Relaxed structures from a DFT study of Me-amd adsorbed on Al/Co-terminated CoAl(110)

They can include metastable forms and reference structures, such as a clean host or a free molecule. Learned potentials proposed many of the starting structures, and made any amorphous part.

A slab (Al32C4Co32H9N2), relaxed in rev-vdW-DF2 with the first 32 atoms held:
79
Lattice="9.8332 0 0 -3.2777 9.2708 0 0 0 25" pbc="T T F"
Al 0 0 6
Co 2.458 0 6
Al 4.917 0 6
Co 7.375 0 6
Co -0.819 2.318 6
Al 1.639 2.318 6
Co 4.097 2.318 6
Al 6.555 2.318 6
Al -1.639 4.635 6
Co 0.819 4.635 6
Al 3.278 4.635 6
Co 5.736 4.635 6
Co -2.458 6.953 6
Al 0 6.953 6
Co 2.458 6.953 6
Al 4.917 6.953 6
Co 0.819 1.159 8.007
Al 3.278 1.159 8.007
Co 5.736 1.159 8.007
Al 8.194 1.159 8.007
Al 0 3.477 8.007
Co 2.458 3.477 8.007
Al 4.917 3.477 8.007
Co 7.375 3.477 8.007
Co -0.819 5.794 8.007
Al 1.639 5.794 8.007
Co 4.097 5.794 8.007
Al 6.555 5.794 8.007
Al -1.639 8.112 8.007
Co 0.819 8.112 8.007
Al 3.278 8.112 8.007
Co 5.736 8.112 8.007
Al 4.918 0.006 10.019
Co 7.369 0.001 9.997
Al 1.641 2.317 9.978
Co 4.108 2.328 9.972
Al 6.552 2.317 10.002
Co 8.998 2.305 9.967
Co 0.818 4.65 10.028
Al 3.283 4.649 10.015
Co 5.739 4.637 9.995
Al 8.19 4.628 10.026
Co 2.44 6.967 10.026
Al 4.915 6.954 10.009
Co -0.826 9.254 10.013
Al 6.547 9.266 10.012
Co -2.425 6.945 10.053
Al 0.002 6.942 10.058
Co 0.824 1.186 11.899
Co 5.749 1.19 11.935
Co 7.346 3.435 11.936
Co 2.453 3.471 11.897
Co 4.108 5.813 11.943
Co 5.721 8.096 11.932
Al 3.289 1.204 12.023
Al -0.02 3.417 11.998
Co 0.822 8.091 11.986
Al 8.204 1.136 12.139
Al 4.9 3.498 12.137
Co -0.797 5.751 12.075
Al 6.558 5.786 12.112
Al 3.268 8.123 12.145
Al -1.695 8.2 12.212
Al 1.701 5.784 12.274
N -0.354 7.945 13.614
N 0.361 5.634 13.757
C -0.663 6.564 13.918
H 1.264 3.858 14.438
H 3.381 0.535 14.507
C 0.449 4.536 14.737
H -0.479 3.946 14.822
C -0.004 8.75 14.8
H -2.488 7.083 14.935
H 7.713 5.345 14.97
C -1.676 6.347 15.025
H 0.96 8.42 15.222
H -0.785 8.692 15.576
H 0.696 4.965 15.723
H -1.216 6.464 16.023

A slab (Al32C4Co32H9N2), relaxed in rev-vdW-DF2 with the first 32 atoms held:
79
Lattice="9.8332 0 0 -3.2777 9.2708 0 0 0 25" pbc="T T F"
Al 0 0 6
Co 2.458 0 6
Al 4.917 0 6
Co 7.375 0 6
Co -0.819 2.318 6
Al 1.639 2.318 6
Co 4.097 2.318 6
Al 6.555 2.318 6
Al -1.639 4.635 6
Co 0.819 4.635 6
Al 3.278 4.635 6
Co 5.736 4.635 6
Co -2.458 6.953 6
Al 0 6.953 6
Co 2.458 6.953 6
Al 4.917 6.953 6
Co 0.819 1.159 8.007
Al 3.278 1.159 8.007
Co 5.736 1.159 8.007
Al 8.194 1.159 8.007
Al 0 3.477 8.007
Co 2.458 3.477 8.007
Al 4.917 3.477 8.007
Co 7.375 3.477 8.007
Co -0.819 5.794 8.007
Al 1.639 5.794 8.007
Co 4.097 5.794 8.007
Al 6.555 5.794 8.007
Al -1.639 8.112 8.007
Co 0.819 8.112 8.007
Al 3.278 8.112 8.007
Co 5.736 8.112 8.007
Al 0 0 10.005
Co 2.453 0.002 9.989
Al 4.916 0 10.005
Co -0.816 2.314 9.988
Co 4.082 2.331 9.999
Al 6.561 2.314 10.017
Al -1.639 4.636 10.005
Co 0.838 4.627 10.002
Co 5.718 4.645 9.999
Co 2.473 6.939 10.002
Al -0.005 6.957 10.019
Co 7.371 6.957 9.989
Co 4.101 9.269 9.988
Al 1.642 2.323 10.053
Al 3.277 4.636 10.066
Al 4.913 6.949 10.053
Co 0.791 1.126 11.94
Co 5.723 1.144 11.933
Co 7.385 3.493 11.933
Co -0.832 5.781 11.935
Co 0.828 8.129 11.935
Co 5.758 8.15 11.939
Al 3.277 1.147 12.077
Al 8.173 1.174 12.14
Al 4.973 3.436 12.073
Al -0.015 3.475 12.073
Co 2.484 3.516 12.111
Al 1.583 5.834 12.088
Co 4.068 5.757 12.111
Al 6.566 5.799 12.077
Al -1.623 8.101 12.14
Al 3.274 8.127 12.073
N 2.636 3.657 14.033
N 3.986 5.568 14.033
H 1.218 2.119 14.239
H 4.963 7.417 14.238
C 3.375 4.567 14.692
C 1.943 2.659 14.862
C 4.696 6.554 14.861
H 2.645 1.905 15.266
H 5.64 6.144 15.267
H 1.396 3.124 15.698
H 4.074 6.916 15.697
C 3.531 4.457 16.192
H 3.477 3.415 16.522
H 4.492 4.861 16.523
H 2.736 5.015 16.716

A slab (Al32C4Co32H9N2), relaxed in rev-vdW-DF2 with the first 32 atoms held:
79
Lattice="9.8332 0 0 -3.2777 9.2708 0 0 0 25" pbc="T T F"
Al 0 0 6
Co 2.458 0 6
Al 4.917 0 6
Co 7.375 0 6
Co -0.819 2.318 6
Al 1.639 2.318 6
Co 4.097 2.318 6
Al 6.555 2.318 6
Al -1.639 4.635 6
Co 0.819 4.635 6
Al 3.278 4.635 6
Co 5.736 4.635 6
Co -2.458 6.953 6
Al 0 6.953 6
Co 2.458 6.953 6
Al 4.917 6.953 6
Co 0.819 1.159 8.007
Al 3.278 1.159 8.007
Co 5.736 1.159 8.007
Al 8.194 1.159 8.007
Al 0 3.477 8.007
Co 2.458 3.477 8.007
Al 4.917 3.477 8.007
Co 7.375 3.477 8.007
Co -0.819 5.794 8.007
Al 1.639 5.794 8.007
Co 4.097 5.794 8.007
Al 6.555 5.794 8.007
Al -1.639 8.112 8.007
Co 0.819 8.112 8.007
Al 3.278 8.112 8.007
Co 5.736 8.112 8.007
Co 2.477 0.01 10.02
Co 7.358 0.009 9.992
Co -0.815 2.326 9.978
Al 1.645 2.324 10.015
Co 4.111 2.296 10.024
Al 6.559 2.323 10.029
Al -1.631 4.638 10.001
Co 0.823 4.638 9.999
Al 3.277 4.631 10.018
Co 5.739 4.636 9.993
Al 4.912 6.946 10.013
Co 7.37 6.937 9.97
Al 0.006 6.956 10.048
Co 2.437 6.96 10.015
Al 6.555 9.268 9.99
Al 4.914 0.002 10.071
Co 0.833 1.136 11.907
Co 2.482 3.46 11.946
Co 7.416 3.51 11.923
Co -0.835 5.754 11.945
Co 4.098 5.776 11.946
Co 5.744 8.107 11.918
Al 8.249 1.154 12.038
Al -1.665 8.065 11.988
Co 5.798 1.161 12.056
Al 0.035 3.457 12.138
Al 4.924 3.482 12.093
Al 1.634 5.779 12.149
Al 6.544 5.794 12.145
Co 0.873 8.128 12.076
Al 3.332 8.076 12.083
Al 3.249 1.154 12.26
N 0.462 9.153 13.869
N 5.732 1.072 13.993
H -1.579 8.723 14.2
H 7.081 2.629 14.339
C 4.849 0.294 14.582
C -0.615 8.619 14.727
C 6.759 1.698 14.83
H 7.651 1.05 14.929
H -0.472 7.553 14.966
H -0.724 9.206 15.653
H 6.382 1.948 15.833
C 1.76 9.108 16.006
H 1.327 8.11 16.147
H 2.826 9.054 16.254
H 4.556 0.515 16.73

A slab (Al32C4Co32H9N2), relaxed in rev-vdW-DF2 with the first 32 atoms held:
79
Lattice="9.8332 0 0 -3.2777 9.2708 0 0 0 25" pbc="T T F"
Al 0 0 6
Co 2.458 0 6
Al 4.917 0 6
Co 7.375 0 6
Co -0.819 2.318 6
Al 1.639 2.318 6
Co 4.097 2.318 6
Al 6.555 2.318 6
Al -1.639 4.635 6
Co 0.819 4.635 6
Al 3.278 4.635 6
Co 5.736 4.635 6
Co -2.458 6.953 6
Al 0 6.953 6
Co 2.458 6.953 6
Al 4.917 6.953 6
Co 0.819 1.159 8.007
Al 3.278 1.159 8.007
Co 5.736 1.159 8.007
Al 8.194 1.159 8.007
Al 0 3.477 8.007
Co 2.458 3.477 8.007
Al 4.917 3.477 8.007
Co 7.375 3.477 8.007
Co -0.819 5.794 8.007
Al 1.639 5.794 8.007
Co 4.097 5.794 8.007
Al 6.555 5.794 8.007
Al -1.639 8.112 8.007
Co 0.819 8.112 8.007
Al 3.278 8.112 8.007
Co 5.736 8.112 8.007
Co 2.425 0.012 10.005
Co -0.818 2.322 10.029
Al 1.629 2.321 10.016
Co 4.097 2.319 9.985
Al 6.564 2.316 10.021
Co 0.827 4.639 10.004
Co 5.776 4.621 10.011
Al 3.296 4.654 10.003
Al 4.924 6.947 10.004
Co -2.458 6.952 10.008
Al -0.002 6.962 10.001
Co 2.461 6.956 9.988
Al 1.62 9.257 10.004
Co 4.081 9.257 9.977
Al 6.552 9.267 10.044
Al -1.637 4.635 10.063
Co 5.683 1.133 11.902
Co 2.52 3.491 11.896
Co 4.133 5.823 11.938
Co -0.782 5.878 11.946
Co 0.787 8.097 11.941
Al 8.171 1.061 12.007
Co 0.835 1.224 12.017
Co 5.696 8.057 11.952
Al 3.281 1.131 12.068
Co 7.355 3.383 12.083
Al 4.911 3.51 12.056
Al -0.013 3.587 12.08
Al 1.678 5.822 12.115
Al 3.242 8.097 12.148
Al 6.597 5.767 12.165
Al -1.682 8.149 12.165
N 0.285 2.551 13.732
N 7.799 2.389 13.833
H 2.214 3.396 13.927
H 5.762 1.834 13.986
C 8.99 2.194 14.417
C 1.483 2.828 14.547
C 6.628 2.006 14.649
H 1.99 1.911 14.887
H 6.783 1.082 15.222
H 6.367 2.832 15.333
H 1.24 3.475 15.408
H 8.696 0.516 15.707
C 9.101 1.54 15.765
H 0.306 1.465 16.094
H 8.525 2.082 16.529

A slab (Al32C4Co32H9N2), relaxed in rev-vdW-DF2 with the first 32 atoms held:
79
Lattice="9.8332 0 0 -3.2777 9.2708 0 0 0 25" pbc="T T F"
Al 0 0 6
Co 2.458 0 6
Al 4.917 0 6
Co 7.375 0 6
Co -0.819 2.318 6
Al 1.639 2.318 6
Co 4.097 2.318 6
Al 6.555 2.318 6
Al -1.639 4.635 6
Co 0.819 4.635 6
Al 3.278 4.635 6
Co 5.736 4.635 6
Co -2.458 6.953 6
Al 0 6.953 6
Co 2.458 6.953 6
Al 4.917 6.953 6
Co 0.819 1.159 8.007
Al 3.278 1.159 8.007
Co 5.736 1.159 8.007
Al 8.194 1.159 8.007
Al 0 3.477 8.007
Co 2.458 3.477 8.007
Al 4.917 3.477 8.007
Co 7.375 3.477 8.007
Co -0.819 5.794 8.007
Al 1.639 5.794 8.007
Co 4.097 5.794 8.007
Al 6.555 5.794 8.007
Al -1.639 8.112 8.007
Co 0.819 8.112 8.007
Al 3.278 8.112 8.007
Co 5.736 8.112 8.007
Al -0.001 0 9.997
Al 4.926 0.005 9.999
Co 7.373 0.014 9.995
Al 1.648 2.295 10.018
Co 4.107 2.304 9.981
Co 9.003 2.324 10.012
Co 0.815 4.637 10.007
Al 3.282 4.622 9.979
Co 5.756 4.645 10.009
Al 0.003 6.952 10.014
Co 2.458 6.955 9.979
Al 4.909 6.966 10
Co -0.821 9.243 10.018
Al 6.571 2.331 10.053
Al -1.627 4.647 10.058
Co -2.447 6.94 10.06
Co 0.834 1.073 11.945
Co 2.515 3.458 11.923
Co 4.077 5.754 11.886
Co 0.88 8.117 11.9
Co 5.746 8.148 11.911
Co 5.73 1.127 11.954
Al 4.93 3.437 12.044
Al 3.269 1.139 12.118
Al 0.115 3.38 12.082
Co 7.49 3.547 12.063
Co -0.593 5.72 12.079
Al 1.742 5.764 12.08
Al 6.416 5.848 12.124
Al 3.322 8.091 12.121
Al 8.194 1.177 12.153
Al -1.683 8.012 12.255
N 7.181 4.862 13.596
N -1.085 6.713 13.741
C -1.337 5.342 13.909
H 0.166 8.319 14.312
H 5.332 4.352 14.469
C -0.109 7.316 14.674
C 6.381 4.481 14.78
H 0.819 6.736 14.78
H -0.839 3.518 14.929
H 0.477 4.704 14.946
C -0.612 4.591 15.009
H 6.727 3.537 15.228
H 6.409 5.286 15.535
H -0.587 7.423 15.664
H -0.936 4.939 16.006
